Relaxed structures from a DFT study of these cases:
- an O vacancy with added 2 H near the interface of amorphous HfO2 on amorphous InGaZn4O7
- an O vacancy near the interface of amorphous HfO2 on amorphous InGaZn4O7

They can include metastable forms and reference structures, such as a clean host or a free molecule. Learned potentials proposed many of the starting structures, and made any amorphous part.

A periodic cell (Ga11H2Hf40In11O156Zn44, charge +2), relaxed in r2SCAN:
264
Lattice="11 0 0 0 11 0 0 0 26.5684" pbc="T T T"
O 4.389 8.603 0.119
O 10.947 7.113 0.529
O 2.963 6.451 0.632
In 1.497 2.496 0.86
O 6.765 8.966 0.923
O 9.721 9.492 0.857
Zn 7.345 7.11 1.121
Zn 0.16 10.781 1.055
O 6.184 5.548 1.306
Zn 2.871 8.355 1.444
O 1.881 9.963 1.422
Zn 5.898 1.797 1.458
O 1.279 4.463 1.47
O 5.179 10.979 1.524
In 7.993 10.502 1.59
O 10.868 1.563 2.017
Zn 4.428 5.994 1.964
Zn 3.33 0.042 2.16
Zn 10.173 7.912 2.174
O 7.804 1.439 2.291
O 2.638 1.843 2.487
Zn 5.543 9.132 2.533
O 5.388 3.259 2.577
O 8.906 4.119 2.667
Zn 6.931 4.363 2.694
Ga 9.306 2.355 2.766
O 8.429 7.25 2.782
O 4.237 7.788 2.857
Zn 1.465 5.161 3.223
O 3.446 5.412 3.603
O 0.114 6.503 3.64
O 7.056 9.951 3.584
Zn 0.986 1.827 3.723
In 3.737 3.209 3.754
O 10.264 9.167 3.905
O 4.004 10.55 4.004
In 9.054 5.697 4.119
Zn 5.795 0.23 4.388
O 1.718 3.515 4.441
Zn 8.216 8.671 4.449
O 9.961 1.866 4.506
O 7.101 4.866 4.62
Ga 3.624 7.038 4.59
O 2.194 8.341 4.565
Zn 10.141 10.93 4.715
Ga 0.407 7.946 4.764
O 5.036 2.049 5.035
O 1.282 0.287 5.093
Ga 2.745 10.016 5.167
Zn 6.378 3.35 5.474
O 8.281 7.182 5.674
O 5.056 7.373 5.695
Zn 1.055 4.67 5.924
O 10.06 4.946 5.862
Zn 9.569 3.052 6.098
Zn 6.532 6.132 6.079
O 8.906 10.388 6.112
O 2.385 6.075 6.267
O 6.014 10.835 6.389
Ga 1.195 1.331 6.649
O 0.099 7.922 6.574
O 7.777 2.408 6.742
Zn 5.378 8.972 6.726
Zn 4.685 1.296 6.776
Ga 7.695 0.491 6.941
O 0.461 2.97 6.932
O 5.374 4.495 6.881
O 3.294 9.475 6.885
In 9.481 6.55 7.322
O 2.865 1.121 7.415
Zn 10.197 9.544 7.359
Zn 3.723 5.278 7.458
Zn 2.003 7.644 7.54
O 0.142 0.253 7.722
O 7.658 5.494 7.986
O 6.364 8.324 8.334
In 6.614 3.627 8.413
O 5.25 2.008 8.518
Ga 2.665 10.438 8.466
Zn 0.644 3.868 8.718
O 7.708 0.256 8.758
O 10.69 5.554 8.751
O 3.521 6.871 8.832
O 9.415 8.371 8.759
O 2.611 4.124 8.879
O 1.497 9.04 8.874
Zn 3.321 2.335 9.201
Zn 4.643 8.346 9.411
Ga 0.242 0.903 9.45
Zn 5.764 0.516 9.616
In 6.739 6.436 9.589
O 4.21 10.236 9.591
O 2.044 0.747 9.843
O 10.672 2.576 9.819
In 7.72 9.328 9.786
O 5.363 4.865 10.04
In 10.952 8.914 10.307
Zn 8.286 1.328 10.443
O 7.386 3.09 10.446
In 3.308 5.483 10.423
O 10.104 10.865 10.406
Ga 10.258 5.891 10.477
O 6.066 7.978 10.839
O 8.408 6.091 10.911
O 4.059 2.071 11.047
O 0.505 7.083 11.129
O 6.916 10.969 11.112
Zn 5.568 3.31 11.337
O 8.935 8.847 11.506
In 3.329 10.959 11.513
Zn 8.405 4.241 11.679
O 10.39 4.53 11.749
Zn 10.766 2.609 11.766
O 1.579 9.779 11.948
O 2.29 4.567 12.057
O 3.704 6.855 12.09
Zn 2.074 7.94 12.171
Zn 9.403 10.591 12.255
O 9.097 1.566 12.361
Zn 2.731 2.637 12.396
Zn 8.262 7.377 12.526
Ga 5.165 7.917 12.512
O 4.7 9.699 12.586
Zn 6.363 10.759 12.948
O 1.003 1.8 12.975
Zn 0.642 5.431 13.005
O 5.121 3.944 13.161
O 6.507 6.982 13.412
O 3.727 0.901 13.469
Zn 3.47 5.087 13.598
O 8.17 4.085 13.661
Zn 1.05 10.839 13.684
O 6.557 1.578 13.838
O 1.403 7.109 13.789
Ga 8.279 2.234 13.899
Zn 6.426 5.052 13.949
O 9.504 6.706 13.912
O 10.178 9.962 13.919
Zn 10.785 8.112 14.32
O 7.127 9.518 14.28
O 2.91 3.167 14.403
O 10.963 4.326 14.594
Zn 4.048 10.225 14.579
Hf 4.782 2.225 14.673
O 4.494 8.2 14.767
O 2.156 9.694 14.9
Hf 1.061 2.667 14.968
Hf 9.286 5.26 15.244
O 9.389 1.857 15.334
O 3.119 5.731 15.415
Hf 8.727 10.158 15.406
Hf 2.571 7.685 15.453
Hf 6.471 7.819 15.487
O 0.944 0.824 15.597
O 7.24 5.819 15.595
O 4.775 0.68 16.04
O 5.099 3.756 16.048
O 8.441 8.28 16.124
O 0.636 7.912 16.178
O 7.58 0.455 16.443
H 8.203 3.857 16.416
O 10.23 9.946 16.686
O 1.787 3.298 16.785
Hf 1.294 10.263 16.872
O 5.364 6.613 17.01
O 5.89 9.094 16.997
Hf 3.342 4.604 17.094
O 9.753 5.97 17.054
O 2.896 8.807 17.208
Hf 8.78 2.002 17.297
Hf 6.523 4.91 17.378
Hf 10.129 7.953 17.518
Hf 5.887 0.03 17.59
O 10.196 3.474 17.992
O 1.962 0.691 18.073
O 7.08 2.947 18.195
O 2.938 6.242 18.242
Hf 4.439 7.961 18.215
O 10.215 0.998 18.285
H 6.194 2.51 18.335
Hf 0.931 2.295 18.482
O 4.864 4.339 18.497
O 7.688 5.836 18.732
O 0.355 9.331 18.704
O 7.628 0.525 18.894
O 8.72 8.692 18.89
O 4.774 9.918 18.955
Hf 9.588 5.113 19.139
O 5.166 1.562 19.151
O 2.318 3.824 19.167
O 0.174 6.71 19.153
Hf 9.395 10.584 19.589
O 5.64 7.437 19.82
Hf 1.811 5.687 20.028
Hf 4.186 3.303 20.109
O 8.695 3.562 20.272
Hf 7.667 7.704 20.305
Hf 1.148 8.877 20.447
Hf 4.397 0.016 20.538
O 0.68 2.014 20.492
Hf 7.26 1.992 20.487
O 2.773 7.585 20.522
O 2.441 10.391 20.568
O 10.96 4.658 20.691
O 9.038 1.096 20.904
O 8.972 6.382 20.917
O 5.918 3.48 21.087
O 10.912 10.405 21.063
O 3.391 1.718 21.169
O 3.532 5.007 21.171
O 8.373 9.523 21.25
O 6.196 0.511 21.423
Hf 10.085 2.759 21.54
Hf 4.687 7.404 21.665
Hf 1.624 0.782 21.874
O 4.711 9.479 21.864
O 10.96 8.012 22.025
O 6.706 8.009 22.159
O 1.386 5.959 22.272
Hf 10.199 5.918 22.47
O 7.791 2.546 22.608
O 5.726 5.905 22.605
Hf 9.888 9.909 22.846
Hf 6.576 10.036 22.765
O 10.861 1.179 22.944
O 1.696 3.22 22.918
Hf 6.507 4.107 22.992
O 1.663 9.723 22.975
Hf 2.898 4.672 23.125
O 10.272 3.967 23.165
O 3.548 7.301 23.336
O 8.253 5.507 23.435
Hf 1.516 7.715 23.47
O 8.276 10.922 23.532
O 4.589 3.5 23.614
O 2.403 0.991 23.79
O 8.815 8.313 23.775
Hf 7.107 7.095 24.108
O 5.721 0.593 24.213
O 10.917 6.736 24.438
Hf 0.52 2.471 24.514
O 6.032 8.895 24.505
Hf 7.732 1.508 24.672
O 10.796 9.68 24.711
O 2.413 5.696 24.82
Hf 4.07 1.898 24.866
Zn 9.128 4.16 24.884
O 7.181 3.581 24.952
Hf 1.86 10.433 25.012
O 9.53 2.104 25.081
O 5.591 6.098 25.223
O 2.142 8.413 25.281
Hf 3.902 7.153 25.458
O 2.394 2.932 25.581
Hf 9.842 8.12 25.642
O 10.966 4.125 25.707
O 3.67 0.044 25.784
O 8.179 7.024 25.905
O 0.816 0.889 26.034
Hf 5.551 10.18 26.094
O 7.303 0.363 26.297
Zn 5.922 4.404 26.278
O 5.144 2.596 26.374
Hf 1.089 5.633 26.416

A periodic cell (Ga11H2Hf40In11O156Zn44, charge +4), relaxed in r2SCAN:
264
Lattice="11 0 0 0 11 0 0 0 26.5684" pbc="T T T"
O 4.37 8.592 0.182
O 10.936 7.124 0.532
O 2.953 6.446 0.652
O 9.713 9.503 0.839
In 1.498 2.481 0.882
O 6.735 8.974 0.974
Zn 7.335 7.12 1.126
Zn 0.168 10.773 1.058
O 6.173 5.56 1.306
Zn 5.881 1.815 1.497
O 1.254 4.446 1.491
Zn 2.854 8.336 1.508
O 1.866 9.946 1.473
In 7.988 10.504 1.595
O 5.163 10.996 1.567
O 10.861 1.552 2.015
Zn 4.417 5.973 1.992
Zn 3.31 0.025 2.207
Zn 10.163 7.919 2.178
O 7.794 1.445 2.265
O 2.63 1.831 2.509
O 5.37 3.279 2.605
O 8.896 4.118 2.647
Zn 5.537 9.112 2.602
Zn 6.925 4.37 2.691
Ga 9.297 2.354 2.754
O 8.42 7.247 2.782
O 4.232 7.763 2.892
Zn 1.442 5.135 3.251
O 3.42 5.388 3.616
O 0.098 6.489 3.643
O 7.055 9.96 3.608
Zn 0.967 1.809 3.736
In 3.719 3.197 3.782
O 10.249 9.151 3.907
O 3.996 10.515 4.037
In 9.054 5.681 4.108
Zn 5.78 0.228 4.405
Zn 8.206 8.648 4.435
O 9.935 1.854 4.497
O 1.699 3.487 4.468
O 7.106 4.845 4.624
Ga 3.597 7.006 4.611
O 2.177 8.317 4.565
Zn 10.119 10.919 4.697
Ga 0.391 7.929 4.769
O 1.256 0.263 5.103
O 5.022 2.027 5.053
Ga 2.716 9.989 5.181
Zn 6.365 3.332 5.459
O 8.283 7.166 5.667
O 5.038 7.331 5.71
Zn 1.036 4.634 5.946
O 10.051 4.913 5.856
Zn 9.543 3.027 6.093
Zn 6.532 6.109 6.066
O 8.906 10.39 6.12
O 2.362 6.046 6.272
O 5.988 10.816 6.411
O 0.099 7.909 6.586
Ga 1.177 1.297 6.662
Zn 5.363 8.952 6.686
Zn 4.665 1.288 6.8
O 7.752 2.376 6.757
Ga 7.675 0.463 6.941
O 5.356 4.448 6.889
O 3.245 9.424 6.903
O 0.422 2.924 6.965
In 9.486 6.511 7.297
Zn 10.172 9.519 7.339
O 2.85 1.086 7.419
Zn 3.712 5.25 7.439
Zn 1.992 7.62 7.553
O 0.187 0.177 7.768
O 7.664 5.435 7.943
O 6.356 8.289 8.287
In 6.6 3.572 8.398
Ga 2.635 10.409 8.467
O 5.209 1.974 8.576
Zn 0.632 3.822 8.741
O 10.727 5.542 8.724
O 7.694 0.21 8.765
O 3.541 6.823 8.809
O 9.403 8.349 8.753
O 2.599 4.086 8.912
O 1.531 8.978 8.977
Zn 3.306 2.305 9.234
Zn 4.623 8.33 9.34
Ga 0.241 0.875 9.477
In 6.71 6.407 9.495
Zn 5.8 0.459 9.603
O 4.217 10.219 9.576
In 7.702 9.282 9.769
O 2.048 0.742 9.853
O 10.665 2.538 9.881
O 5.382 4.829 10.07
In 10.888 8.886 10.293
Zn 8.319 1.3 10.429
O 7.362 3.017 10.419
In 3.33 5.448 10.416
Ga 10.26 5.873 10.434
O 10.089 10.863 10.451
O 8.405 6.099 10.811
O 6.12 7.971 10.772
O 3.99 2.054 11.172
O 0.468 7.068 11.182
O 6.943 10.968 11.163
Zn 5.553 3.281 11.369
Zn 8.39 4.246 11.521
O 8.915 8.812 11.499
In 3.357 10.983 11.475
O 10.388 4.516 11.715
Zn 10.746 2.595 11.837
O 3.707 6.908 11.968
O 1.63 9.852 11.983
O 2.305 4.6 12.097
Zn 2.127 8.006 12.059
Zn 9.241 10.575 12.246
Ga 5.18 7.926 12.368
O 9.105 1.552 12.48
Zn 2.674 2.666 12.489
Zn 8.239 7.292 12.46
O 4.671 9.685 12.536
Zn 0.675 5.58 12.871
Zn 6.281 10.842 12.994
O 0.945 1.792 13.17
O 5.046 3.94 13.193
O 8.069 4.218 13.445
O 6.424 6.996 13.403
Zn 0.973 10.818 13.592
O 3.861 0.84 13.716
Zn 3.399 5.07 13.703
O 1.477 7.306 13.738
O 9.482 6.658 13.836
O 6.546 1.657 13.878
Ga 8.214 2.397 13.866
Zn 6.355 5.068 13.934
O 10.162 9.923 13.877
Zn 10.757 8.04 14.247
O 7.046 9.494 14.251
Zn 3.852 10.099 14.447
O 2.87 3.134 14.453
O 0.19 4.605 14.547
Hf 4.795 2.333 14.766
O 4.343 8.281 14.861
Hf 0.956 2.857 15.057
Hf 9.295 5.149 15.139
O 1.894 9.995 15.128
O 9.286 2.924 15.33
Hf 8.732 9.926 15.319
Hf 6.413 7.784 15.417
O 3.024 5.833 15.463
Hf 2.429 7.744 15.522
O 7.239 5.688 15.599
O 0.192 1.323 16.149
O 5.021 3.995 16.057
O 0.493 7.729 16.139
O 8.377 8.113 16.075
O 7.929 0.51 16.22
O 5.191 1.252 16.455
O 10.163 9.845 16.711
O 1.828 3.459 16.816
H 6.789 2.683 16.942
O 5.944 9.194 16.859
O 9.616 5.801 17.027
O 5.355 6.728 16.986
Hf 1.153 10.406 17.08
Hf 9.285 1.829 17.162
Hf 3.357 4.745 17.158
O 2.774 8.905 17.289
O 7.492 3.172 17.409
Hf 6.24 0.043 17.545
Hf 6.485 5.07 17.456
Hf 10.067 7.83 17.524
O 2.207 0.816 17.969
O 10.277 3.389 18.074
Hf 4.457 8.141 18.149
H 5.055 2.017 18.278
O 2.988 6.372 18.315
O 10.541 0.822 18.455
Hf 1.085 2.348 18.48
O 4.923 4.356 18.555
O 7.834 0.695 18.768
O 7.669 5.928 18.817
O 8.623 8.713 18.812
O 0.316 9.243 18.768
O 4.921 10.079 18.851
O 0.111 6.607 19.054
O 5.321 1.721 19.173
O 2.375 3.923 19.21
Hf 9.566 5.076 19.151
Hf 9.445 10.533 19.629
O 5.579 7.552 19.787
Hf 1.764 5.746 20.065
O 8.679 3.546 20.245
Hf 4.218 3.474 20.25
Hf 7.664 7.719 20.312
Hf 4.391 0.032 20.485
O 0.781 2.083 20.501
Hf 1.181 8.958 20.537
O 2.444 10.49 20.481
Hf 7.314 2.017 20.572
O 2.703 7.612 20.634
O 10.955 4.667 20.685
O 9.068 1.094 20.939
O 8.975 6.395 20.946
O 3.474 1.773 21.131
O 5.987 3.545 21.127
O 10.959 10.48 21.114
O 3.571 5.134 21.231
O 8.543 9.438 21.193
O 6.21 0.477 21.33
Hf 10.163 2.774 21.519
Hf 4.675 7.412 21.66
O 4.609 9.536 21.841
Hf 1.663 0.841 21.89
O 10.983 8.035 22.029
O 6.667 8.143 22.154
O 1.359 5.948 22.294
O 5.824 5.964 22.545
Hf 10.172 5.951 22.528
O 7.734 2.523 22.64
Hf 9.836 9.902 22.829
O 10.895 1.248 22.929
O 1.716 3.239 22.925
O 1.752 9.727 22.922
Hf 6.377 10.13 22.871
O 10.254 3.974 23.148
Hf 6.523 4.151 23.059
Hf 2.881 4.722 23.185
O 3.565 7.247 23.344
O 8.251 5.51 23.504
Hf 1.535 7.729 23.47
O 8.194 10.887 23.498
O 4.586 3.554 23.631
O 8.839 8.279 23.748
O 2.436 1.013 23.789
Hf 7.097 7.148 24.086
O 5.67 0.625 24.185
O 10.926 6.755 24.444
Hf 0.52 2.492 24.529
O 5.942 8.896 24.547
Hf 7.742 1.5 24.685
O 10.825 9.671 24.662
Hf 4.057 1.942 24.902
Zn 9.127 4.162 24.912
O 2.395 5.722 24.861
O 7.195 3.561 24.991
Hf 1.874 10.448 24.986
O 9.538 2.079 25.073
O 5.592 6.079 25.178
O 2.188 8.442 25.261
Hf 3.911 7.159 25.49
O 2.383 2.963 25.598
Hf 9.845 8.136 25.643
O 10.948 4.14 25.702
O 3.659 0.073 25.81
O 8.149 7.101 25.901
O 0.828 0.892 26.024
Hf 5.508 10.175 26.186
O 7.282 0.332 26.275
Zn 5.928 4.416 26.295
O 5.147 2.608 26.399
Hf 1.079 5.632 26.458

A periodic cell (Ga11H2Hf40In11O156Zn44, charge +2), relaxed in r2SCAN:
264
Lattice="11 0 0 0 11 0 0 0 26.5684" pbc="T T T"
O 4.402 8.598 0.118
O 10.967 7.115 0.535
O 2.977 6.454 0.628
In 1.519 2.495 0.862
O 6.776 8.962 0.916
O 9.73 9.49 0.856
Zn 0.175 10.777 1.046
Zn 7.351 7.104 1.108
O 6.186 5.544 1.306
Zn 2.878 8.352 1.436
Zn 5.899 1.788 1.455
O 1.323 4.464 1.474
O 1.879 9.95 1.461
O 5.178 10.969 1.534
In 7.999 10.501 1.581
O 10.881 1.562 2.01
Zn 4.43 5.984 1.964
Zn 3.333 0.028 2.176
Zn 10.18 7.912 2.175
O 7.809 1.433 2.291
O 2.644 1.832 2.493
Zn 5.552 9.122 2.517
O 5.395 3.245 2.588
O 8.912 4.11 2.654
Zn 6.937 4.35 2.683
Ga 9.314 2.346 2.754
O 8.435 7.238 2.774
O 4.245 7.782 2.853
Zn 1.467 5.148 3.234
O 3.45 5.403 3.607
O 0.114 6.485 3.646
O 7.061 9.94 3.58
Zn 0.989 1.811 3.725
In 3.739 3.198 3.757
O 10.264 9.147 3.91
O 3.995 10.534 4.023
In 9.057 5.68 4.109
Zn 5.79 0.209 4.383
O 1.718 3.499 4.448
Zn 8.212 8.648 4.431
O 9.958 1.849 4.498
O 7.106 4.843 4.616
Ga 3.633 7.036 4.573
O 2.193 8.319 4.573
Zn 10.132 10.913 4.708
Ga 0.405 7.926 4.771
O 5.029 2.025 5.036
O 1.27 0.268 5.099
Ga 2.733 9.997 5.179
Zn 6.372 3.326 5.456
O 8.279 7.165 5.664
O 5.052 7.349 5.697
Zn 1.043 4.641 5.932
O 10.051 4.917 5.855
Zn 9.555 3.026 6.091
Zn 6.529 6.106 6.068
O 8.903 10.377 6.113
O 2.357 6.047 6.286
O 5.999 10.808 6.386
O 0.091 7.906 6.581
Ga 1.179 1.3 6.659
O 7.764 2.378 6.738
Zn 5.363 8.951 6.721
Zn 4.667 1.27 6.773
Ga 7.678 0.462 6.94
O 0.439 2.936 6.941
O 5.358 4.464 6.871
O 3.272 9.449 6.901
In 9.475 6.52 7.306
O 2.851 1.095 7.424
Zn 3.709 5.249 7.448
Zn 10.171 9.517 7.358
Zn 1.993 7.614 7.552
O 0.152 0.202 7.743
O 7.648 5.46 7.956
O 6.35 8.302 8.325
In 6.6 3.587 8.392
O 5.231 1.974 8.518
Ga 2.644 10.412 8.481
Zn 0.634 3.836 8.725
O 10.694 5.536 8.733
O 7.69 0.212 8.755
O 3.538 6.844 8.823
O 9.406 8.345 8.77
O 2.598 4.104 8.888
O 1.506 8.993 8.921
Zn 3.308 2.313 9.199
Zn 4.624 8.338 9.41
Ga 0.227 0.869 9.466
In 6.702 6.425 9.532
Zn 5.762 0.489 9.618
O 4.195 10.221 9.608
O 10.65 2.543 9.824
In 7.71 9.295 9.8
O 2.027 0.725 9.852
O 5.369 4.84 10.04
In 10.931 8.887 10.319
Zn 8.302 1.264 10.448
O 7.359 3.009 10.406
In 3.316 5.469 10.422
Ga 10.233 5.881 10.446
O 10.072 10.845 10.426
O 8.38 6.088 10.846
O 6.077 7.968 10.827
O 4.026 2.066 11.054
O 6.913 10.934 11.121
O 0.481 7.045 11.16
Zn 5.549 3.281 11.335
Zn 8.366 4.223 11.535
O 8.935 8.807 11.524
In 3.314 10.963 11.529
O 10.347 4.507 11.71
Zn 10.747 2.599 11.773
O 3.679 6.902 12.035
O 1.538 9.814 11.976
O 2.288 4.576 12.055
Zn 2.075 7.991 12.167
Zn 9.398 10.528 12.301
O 9.106 1.496 12.41
Zn 2.704 2.636 12.416
Zn 8.227 7.319 12.506
Ga 5.154 7.924 12.478
O 4.686 9.698 12.602
Zn 0.651 5.519 12.898
O 0.974 1.812 13.006
Zn 6.361 10.739 12.963
O 5.059 3.941 13.145
O 6.457 6.982 13.417
O 3.711 0.908 13.475
O 8.038 4.068 13.483
Zn 3.394 5.054 13.649
Zn 1.015 10.843 13.723
O 6.528 1.583 13.795
O 9.454 6.584 13.848
O 1.404 7.188 13.791
Ga 8.237 2.223 13.868
Zn 6.325 5.066 13.963
O 10.141 9.904 13.999
O 7.12 9.489 14.298
O 2.874 3.156 14.434
Zn 10.696 7.982 14.364
O 0.116 4.491 14.52
Zn 4.059 10.252 14.616
Hf 4.759 2.251 14.665
O 4.479 8.233 14.822
Hf 0.983 2.708 14.982
Hf 9.21 4.96 15.007
O 2.151 9.778 14.961
O 9.475 2.559 15.262
O 3.101 5.772 15.438
Hf 2.558 7.735 15.455
Hf 6.46 7.773 15.498
Hf 8.705 10.046 15.462
O 0.76 0.856 15.63
O 7.256 5.783 15.566
O 4.814 0.72 16.024
O 5.112 3.795 16.026
O 0.611 7.957 16.198
O 8.461 8.178 16.157
O 7.738 0.631 16.274
H 8.112 3.93 16.439
O 1.737 3.366 16.791
O 9.933 5.876 16.802
O 10.165 9.94 16.825
H 10.83 5.517 16.885
Hf 1.25 10.284 16.895
O 5.405 6.639 17.008
O 5.98 9.164 16.983
Hf 3.345 4.646 17.116
O 2.896 8.825 17.222
Hf 8.788 2.147 17.285
Hf 6.575 4.833 17.39
Hf 5.928 0.124 17.597
Hf 10.125 7.931 17.571
O 1.954 0.717 18.062
O 10.23 3.562 18.064
Hf 4.502 8.031 18.167
O 10.216 1.077 18.272
O 7.323 3.045 18.317
O 2.937 6.265 18.271
Hf 0.929 2.327 18.503
O 4.888 4.366 18.481
O 7.791 5.966 18.624
O 0.409 9.263 18.744
O 7.628 0.48 18.792
O 8.745 8.725 18.901
O 4.789 9.992 18.906
O 0.09 6.566 19.039
O 5.188 1.576 19.177
O 2.327 3.849 19.175
Hf 9.51 5.07 19.277
Hf 9.411 10.625 19.545
O 5.637 7.481 19.808
Hf 4.222 3.323 20.084
Hf 1.796 5.699 20.05
Hf 7.216 2.048 20.312
Hf 7.671 7.758 20.306
Hf 4.418 0.072 20.524
O 0.635 2.075 20.51
O 8.618 3.681 20.468
Hf 1.2 8.977 20.53
O 2.724 7.591 20.585
O 2.449 10.496 20.576
O 8.988 1.17 20.793
O 10.923 4.692 20.792
O 8.945 6.433 20.959
O 5.923 3.484 21.099
O 10.881 10.461 21.061
O 3.404 1.777 21.166
O 3.534 5.018 21.175
O 8.369 9.566 21.24
O 6.224 0.553 21.381
Hf 10.013 2.756 21.624
Hf 4.701 7.41 21.664
O 4.721 9.502 21.83
Hf 1.628 0.89 21.876
O 10.978 8 22.012
O 6.708 8.043 22.16
O 1.4 5.939 22.302
Hf 10.19 5.927 22.511
O 5.767 5.916 22.589
O 7.843 2.546 22.678
Hf 6.577 10.085 22.733
Hf 9.902 9.891 22.847
O 1.702 3.173 22.905
O 1.639 9.71 22.931
O 10.847 1.194 22.967
Hf 6.546 4.101 22.995
Hf 2.9 4.641 23.12
O 10.289 3.969 23.245
O 3.581 7.319 23.341
O 8.262 5.498 23.456
Hf 1.542 7.699 23.459
O 8.295 10.905 23.544
O 4.61 3.509 23.622
O 8.863 8.271 23.75
O 2.443 0.971 23.773
Hf 7.114 7.111 24.09
O 5.732 0.612 24.195
Hf 0.507 2.488 24.543
O 10.951 6.731 24.456
O 6.059 8.916 24.496
Hf 7.754 1.513 24.669
O 10.806 9.684 24.715
O 2.438 5.688 24.814
Hf 4.087 1.897 24.862
Zn 9.123 4.165 24.94
O 7.186 3.582 24.984
Hf 1.87 10.434 24.982
O 9.54 2.096 25.141
O 5.613 6.108 25.216
O 2.163 8.421 25.263
Hf 3.921 7.15 25.453
O 2.392 2.935 25.565
Hf 9.862 8.116 25.644
O 3.678 0.039 25.778
O 10.968 4.125 25.757
O 8.192 7.036 25.898
O 0.841 0.881 26.032
Hf 5.559 10.176 26.087
O 7.29 0.369 26.302
Zn 5.918 4.404 26.277
O 5.126 2.6 26.388
Hf 1.113 5.636 26.419
